Relaxed structures: Si0.84375Ge0.15625/Si0.125Ge0.875 on Ge(001)

Each layer is strained to the substrate's lattice, and an alloy is one quasirandom cell.

A superlattice of the two layers (Ge49Si47), relaxed in r2SCAN:
96
Lattice="7.9903 0 0 0 7.9903 0 0 0 32.7443" pbc="T T T"
Si 3.96 3.964 0.627
Ge 3.993 0.033 0.674
Si 0.033 3.998 0.671
Si 0.002 7.987 0.707
Si 1.981 0.005 2.025
Si 6.009 0.005 2.023
Si 2.007 3.988 1.995
Ge 5.981 3.987 1.981
Si 1.994 2 3.335
Si 2.027 5.988 3.311
Si 5.963 6.01 3.326
Si 5.995 1.978 3.35
Si 0.002 1.999 4.658
Si 3.993 1.994 4.652
Ge 0.002 5.991 4.654
Si 3.993 5.996 4.66
Si 0.002 0.028 5.995
Si 3.992 0.006 5.978
Si 3.996 3.989 5.972
Si 7.989 3.966 5.99
Si 2.001 0.011 7.3
Si 5.989 0.011 7.301
Si 1.996 3.984 7.292
Si 5.994 3.984 7.293
Si 1.998 2 8.63
Si 5.992 2.003 8.634
Si 1.993 5.991 8.581
Si 5.997 5.988 8.586
Si 3.992 2.022 9.939
Ge 3.992 5.966 9.934
Si 0.003 1.996 9.958
Ge 0.003 5.994 9.955
Si 0.001 0.026 11.306
Ge 3.996 0.03 11.303
Si 0.023 3.969 11.29
Si 3.973 3.965 11.296
Si 1.974 0.01 12.636
Si 6.017 0.011 12.641
Si 1.994 3.982 12.625
Ge 5.997 3.982 12.642
Si 2.012 5.994 13.925
Si 1.99 1.994 13.961
Si 6.002 1.962 13.996
Si 5.981 6.025 13.959
Si 0.011 1.966 15.304
Si 3.987 1.986 15.268
Ge 0.012 6.024 15.303
Si 3.987 6.005 15.253
Ge 3.994 3.998 16.604
Ge 3.961 7.988 16.64
Si 0.034 0.031 16.678
Ge 0.001 3.963 16.655
Si 1.982 0.008 18.032
Ge 6.011 0.009 18.019
Ge 2.011 3.989 18.043
Ge 5.98 3.988 18.042
Ge 2.03 1.968 19.44
Ge 1.993 6.023 19.413
Ge 5.997 5.999 19.431
Ge 5.96 1.993 19.46
Ge 0.004 1.996 20.834
Si 3.991 1.99 20.84
Ge 0.003 5.996 20.846
Ge 3.991 6.002 20.83
Ge 3.995 0.027 22.225
Ge 3.991 3.97 22.221
Ge 0 0.009 22.255
Ge 0.003 3.988 22.252
Ge 2.007 0.01 23.651
Ge 5.983 0.01 23.651
Ge 2.002 3.986 23.659
Ge 5.987 3.985 23.659
Ge 2.023 1.993 25.085
Ge 5.967 1.988 25.09
Ge 2 5.998 25.053
Ge 5.992 6.002 25.057
Ge 0.004 1.965 26.483
Si 3.992 1.992 26.465
Ge 0.004 6.026 26.481
Ge 3.993 5.998 26.463
Ge 3.995 3.967 27.839
Si 0.023 0.005 27.884
Ge 3.97 0.028 27.861
Ge 0 3.991 27.857
Si 1.977 0.01 29.23
Ge 6.014 0.009 29.245
Ge 1.998 3.986 29.256
Ge 5.991 3.986 29.26
Ge 2.011 1.962 30.647
Ge 1.992 6.028 30.615
Ge 5.978 1.996 30.684
Ge 5.997 5.995 30.653
Si 3.983 2.008 32.031
Ge 3.982 5.982 32.039
Ge 0.011 1.988 32.082
Ge 0.011 6.002 32.067
